Relaxed structures: P-4m2 Si3Ge(112) [diamond structure (110)] on Fm-3m CdF2(110)

1 cell of Si3Ge(112) on 2 of CdF2(110), with [1-10] along [001]; the film is strained by −1.7% and −1.9% in the plane and +1.1% along its normal. The learned potential PET-MAD placed the film on the substrate, for up to three pairs of terminations. DFT then relaxed up to 6 Å on each side of the interface, with the rest of the substrate held and the rest of the film rigid, and the same atoms of each slab alone.

The interface (Cd20F40Ge12H4Si36), relaxed in r2SCAN+rVV10:
112
Lattice="0 5.3784 0 -7.6063 0 0 0 0 56" pbc="T T F"
F -7.603 1.417 6.779
F -3.8 1.417 6.779
F -3.805 3.964 6.773
F -0.002 3.964 6.773
Cd -5.704 2.69 6.97
Cd -1.9 2.69 6.97
Cd -3.804 5.378 8.62
Cd -0.001 5.378 8.62
F -5.705 1.318 8.752
F -1.901 1.318 8.752
F -5.707 4.059 8.756
F -1.903 4.059 8.756
F -3.804 1.342 10.601
F -0.001 1.342 10.601
Cd -5.706 2.689 10.636
Cd -1.903 2.689 10.636
F -3.805 4.034 10.601
F -0.002 4.034 10.601
Cd -3.803 0 12.502
Cd 0 0 12.502
F -5.705 1.345 12.502
F -1.902 1.345 12.502
F -5.705 4.034 12.502
F -1.902 4.034 12.502
F -3.803 1.345 14.403
F 0 1.345 14.403
Cd -5.705 2.689 14.403
Cd -1.902 2.689 14.403
F -3.803 4.034 14.403
F 0 4.034 14.403
Cd -3.803 0 16.305
Cd 0 0 16.305
F -5.705 1.345 16.305
F -1.902 1.345 16.305
F -5.705 4.034 16.305
F -1.902 4.034 16.305
F -3.803 1.345 18.207
F 0 1.345 18.207
Cd -5.705 2.689 18.207
Cd -1.902 2.689 18.207
F -3.803 4.034 18.207
F 0 4.034 18.207
F -5.71 4.086 20.001
F -1.896 4.085 20.001
Cd -7.606 0.021 20.107
Cd -3.804 0.019 20.108
F -5.702 1.378 20.239
F -1.905 1.375 20.237
F -7.604 4.022 21.819
F -3.804 3.992 21.788
Cd -5.702 2.8 22.012
Cd -1.904 2.797 22.004
F 0 1.442 22.439
F -3.802 1.422 22.473
F -5.694 4.397 23.51
F -1.914 4.381 23.507
Cd -0.005 0.004 24.119
Cd -3.799 0.008 24.184
F -5.678 1.893 25.074
F -1.926 1.86 25.087
Si -5.685 2.844 26.448
Si -3.789 4.176 26.402
Ge -0.013 4.179 26.372
Si -1.92 2.803 26.467
Si -0.021 0.048 28.391
Si -3.781 0.056 28.371
Ge -5.707 1.426 28.361
Si -1.898 1.423 28.376
Si -5.725 2.746 30.346
Si -1.881 2.745 30.323
Si -7.605 4.113 30.336
Ge -3.803 4.115 30.347
Si -7.576 0.043 32.285
Si -3.827 0.07 32.313
Si -5.708 1.431 32.292
Ge -1.89 1.418 32.306
Si -5.683 2.732 34.245
Si -1.934 2.759 34.274
Ge -7.603 4.107 34.267
Si -3.815 4.12 34.253
Si -3.79 0.043 36.206
Si -0.041 0.07 36.234
Ge -5.711 1.418 36.228
Si -1.922 1.431 36.213
Si -1.898 2.732 38.166
Si -5.755 2.759 38.195
Ge -3.818 4.107 38.188
Si -0.03 4.12 38.174
Si -0.005 0.043 40.127
Si -5.743 1.431 40.135
Ge -1.925 1.418 40.149
Si -3.862 0.07 40.156
Si -5.719 2.732 42.087
Si -1.97 2.759 42.116
Si -3.851 4.12 42.095
Ge -0.033 4.107 42.109
Si -3.812 0.053 44.036
Si -1.943 1.433 44.049
Si -0.064 0.069 44.077
Ge -5.734 1.419 44.065
Si -1.912 2.739 45.996
Si -5.762 2.76 46.029
Ge -3.829 4.124 46.024
Si -0.038 4.119 46.003
Si -0.007 0.042 47.947
Si -5.752 1.428 47.95
Si -3.858 0.096 47.982
Ge -1.915 1.417 47.967
H -7.601 4.516 49.137
H -5.783 2.317 49.152
H -1.885 2.361 49.178
H -3.857 4.557 49.16

The strained slab of P-4m2 Si3Ge(112) [diamond structure (110)] alone (Ge12H4Si36), relaxed in r2SCAN+rVV10:
52
Lattice="0 5.3784 0 -7.6063 0 0 0 0 38.4" pbc="T T F"
Ge -0.032 4.449 7.599
Si -3.788 4.301 7.816
Si -5.76 3.245 8.465
Si -1.858 3.185 8.492
Si -3.786 0.088 9.879
Si -0.026 5.367 9.92
Ge -5.737 1.434 9.966
Si -1.876 1.42 9.993
Si -1.888 2.759 11.941
Si -0.003 4.126 11.922
Ge -3.807 4.159 11.904
Si -5.724 2.764 11.966
Si -7.581 0.05 13.889
Si -3.831 0.077 13.917
Si -5.712 1.438 13.896
Ge -1.894 1.425 13.91
Si -5.688 2.739 15.849
Si -1.939 2.767 15.878
Si -3.82 4.127 15.857
Ge -0.002 4.114 15.871
Si -3.795 0.05 17.81
Si -0.046 0.077 17.838
Ge -5.715 1.425 17.831
Si -1.927 1.438 17.817
Si -1.903 2.739 19.77
Si -5.76 2.767 19.799
Ge -3.823 4.114 19.792
Si -0.034 4.127 19.778
Si -0.01 0.05 21.731
Si -5.748 1.438 21.738
Si -3.867 0.077 21.759
Ge -1.93 1.425 21.753
Si -5.723 2.739 23.691
Si -1.974 2.767 23.72
Si -3.855 4.127 23.699
Ge -0.037 4.114 23.713
Si -3.816 0.06 25.64
Si -0.068 0.076 25.68
Ge -5.739 1.426 25.669
Si -1.947 1.44 25.653
Si -1.917 2.746 27.6
Si -5.766 2.768 27.633
Ge -3.834 4.131 27.628
Si -0.043 4.126 27.607
Si -0.011 0.049 29.552
Si -3.862 0.103 29.586
Si -5.757 1.435 29.553
Ge -1.919 1.424 29.57
H 0 4.523 30.74
H -5.788 2.324 30.756
H -1.89 2.368 30.782
H -3.862 4.564 30.764
